Relaxed structures: I4/mcm Ta2Ni(110) on P63/mmc Na3P(0001)

1 cell of Ta2Ni(110) on 1 of Na3P(0001), with [1-11] along [11-20]; the film is strained by +1.4% and −2.7% in the plane and +1.2% along its normal. The learned potential PET-MAD placed the film on the substrate, for up to three pairs of terminations. DFT then relaxed up to 6 Å on each side of the interface, with the rest of the substrate held and the rest of the film rigid, and the same atoms of each slab alone.

The interface (18 Na, 6 Ni, 6 P and 12 Ta atoms), relaxed in r2SCAN+rVV10:
42
Lattice="4.8991 0 0 -2.4495 4.2427 0 0 0 50.4" pbc="T T F"
Na 2.451 1.418 6.504
P -0.002 2.829 7.922
Na 0.001 0 7.989
Na 2.443 1.411 9.435
Na -0.012 2.828 10.825
Na 0 0 12.299
P 2.45 1.414 12.299
Na 0 2.829 13.77
Na 2.45 1.414 15.195
Na 0 0 16.666
P 0 2.829 16.666
Na 2.45 1.414 18.137
Na 0 2.829 19.562
Na 0 0 21.033
P 2.45 1.414 21.033
Na 0 2.829 22.505
Na 2.45 1.414 23.93
Na 0 0 25.401
P 0 2.829 25.401
Na 2.446 1.414 26.909
Na -0.016 2.819 28.203
P 2.488 1.46 29.812
Na 0.049 0.051 30.374
Na 0.103 2.914 30.857
Ta 2.454 1.441 32.447
Ni -0.021 1.405 33.138
Ni -1.264 3.557 33.141
Ta 1.185 3.537 34.006
Ta 1.243 0.749 35.379
Ta 3.594 2.092 35.369
Ta 1.194 3.542 36.77
Ni -0.032 1.421 37.581
Ni -1.258 3.542 37.581
Ta 2.421 1.42 38.394
Ta 0.02 2.865 39.746
Ta 2.367 4.22 39.746
Ta 2.418 1.422 41.188
Ni -0.032 1.421 41.915
Ni -1.256 3.543 41.914
Ta 1.196 3.545 42.966
Ta 1.286 0.77 43.977
Ta 3.548 2.076 43.975

The strained slab of I4/mcm Ta2Ni(110) alone (6 Ni and 12 Ta atoms), relaxed in r2SCAN+rVV10:
18
Lattice="4.8991 0 0 -2.4495 4.2427 0 0 0 25.6" pbc="T T F"
Ta 2.408 1.415 7.102
Ni -0.041 1.415 7.577
Ni -1.266 3.537 7.576
Ta 1.183 3.537 8.487
Ta 1.232 0.739 9.815
Ta 3.583 2.09 9.815
Ta 1.183 3.536 11.232
Ni -0.041 1.416 12.031
Ni -1.268 3.536 12.031
Ta 2.411 1.414 12.844
Ta 0.01 2.859 14.196
Ta 2.357 4.214 14.196
Ta 2.409 1.416 15.638
Ni -0.041 1.415 16.365
Ni -1.265 3.537 16.365
Ta 1.187 3.539 17.416
Ta 1.277 0.765 18.427
Ta 3.539 2.07 18.425

The interface (18 Na, 6 Ni, 6 P and 12 Ta atoms), relaxed in r2SCAN+rVV10:
42
Lattice="4.8991 0 0 -2.4495 4.2427 0 0 0 51.2" pbc="T T F"
Na 2.451 1.418 6.815
P -0.002 2.829 8.233
Na 0.001 0 8.299
Na 2.443 1.411 9.746
Na -0.012 2.828 11.136
Na 0 0 12.61
P 2.45 1.414 12.61
Na 0 2.829 14.081
Na 2.45 1.414 15.506
Na 0 0 16.977
P 0 2.829 16.977
Na 2.45 1.414 18.448
Na 0 2.829 19.873
Na 0 0 21.344
P 2.45 1.414 21.344
Na 0 2.829 22.815
Na 2.45 1.414 24.24
Na 0 0 25.711
P 0 2.829 25.711
Na 2.439 1.406 27.235
Na -0.017 2.817 28.506
Na 2.413 4.223 30.078
P 2.413 1.393 30.186
Na -0.012 2.821 31.267
Ta 2.422 1.396 32.903
Ta 0.095 0.07 33.26
Ta 0.054 2.862 34.242
Ni 3.704 0.753 35.227
Ni 2.501 2.839 35.219
Ta 1.277 0.742 35.984
Ta -1.113 2.195 37.417
Ta 1.24 3.541 37.392
Ta 1.28 0.742 38.793
Ni 3.725 0.743 39.605
Ni 2.503 2.865 39.604
Ta 0.056 2.865 40.392
Ta 0.094 0.062 41.774
Ta 2.455 1.425 41.772
Ta 0.051 2.866 43.106
Ni 3.729 0.747 44.007
Ni 2.501 2.865 44.006
Ta 1.279 0.744 44.458

The strained slab of I4/mcm Ta2Ni(110) alone (6 Ni and 12 Ta atoms), relaxed in r2SCAN+rVV10:
18
Lattice="4.8991 0 0 -2.4495 4.2427 0 0 0 25.6" pbc="T T F"
Ta 0.083 0.069 7.104
Ta 2.397 1.385 7.104
Ta 0.016 2.848 8.144
Ni 3.691 0.727 9.197
Ni 2.466 2.848 9.193
Ta 1.241 0.727 9.942
Ta -1.16 2.174 11.368
Ta 1.193 3.523 11.367
Ta 1.242 0.726 12.761
Ni 3.688 0.727 13.572
Ni 2.465 2.849 13.572
Ta 0.019 2.849 14.36
Ta 0.057 0.047 15.741
Ta 2.418 1.409 15.739
Ta 0.014 2.85 17.073
Ni 3.692 0.731 17.974
Ni 2.464 2.849 17.974
Ta 1.242 0.728 18.425

The interface (18 Na, 6 Ni, 6 P and 12 Ta atoms), relaxed in r2SCAN+rVV10:
42
Lattice="4.8991 0 0 -2.4495 4.2427 0 0 0 51.2" pbc="T T F"
Na 2.451 1.418 6.82
P -0.002 2.829 8.237
Na 0.001 0 8.304
Na 2.443 1.411 9.751
Na -0.012 2.828 11.141
Na 0 0 12.614
P 2.45 1.414 12.614
Na 0 2.829 14.085
Na 2.45 1.414 15.51
Na 0 0 16.981
P 0 2.829 16.981
Na 2.45 1.414 18.452
Na 0 2.829 19.878
Na 0 0 21.349
P 2.45 1.414 21.349
Na 0 2.829 22.82
Na 2.45 1.414 24.245
Na 0 0 25.716
P 0 2.829 25.716
Na 2.419 1.398 27.221
Na -0.03 2.812 28.509
Na 2.329 4.177 29.947
P 2.307 1.337 30.303
Na -0.292 2.665 31.268
Ni 3.287 0.537 32.323
Ni 2.102 2.59 32.319
Ta 0.796 0.459 33.265
Ta 3.369 1.958 34.544
Ta 0.851 3.327 34.508
Ta 0.869 0.507 35.944
Ni 3.315 0.506 36.722
Ni 2.088 2.629 36.728
Ta -0.359 2.628 37.536
Ta 2.045 1.187 38.93
Ta 2.132 4.069 38.93
Ta -0.359 2.629 40.283
Ni 3.313 0.506 41.133
Ni 2.088 2.627 41.133
Ta 0.863 0.507 41.892
Ta 3.343 1.939 43.319
Ta 0.833 3.314 43.317
Ta 0.863 0.504 44.448

The strained slab of I4/mcm Ta2Ni(110) alone (6 Ni and 12 Ta atoms), relaxed in r2SCAN+rVV10:
18
Lattice="4.8991 0 0 -2.4495 4.2427 0 0 0 25.6" pbc="T T F"
Ni 3.302 0.503 6.786
Ni 2.075 2.624 6.781
Ta 0.854 0.499 7.59
Ta 3.345 1.94 8.894
Ta 0.811 3.301 8.894
Ta 0.854 0.499 10.274
Ni 3.304 0.499 11.08
Ni 2.079 2.62 11.086
Ta -0.37 2.62 11.887
Ta 2.034 1.179 13.281
Ta 2.121 4.061 13.281
Ta -0.37 2.62 14.635
Ni 3.302 0.498 15.485
Ni 2.077 2.619 15.484
Ta 0.852 0.498 16.243
Ta 3.332 1.93 17.67
Ta 0.823 3.306 17.668
Ta 0.852 0.496 18.8
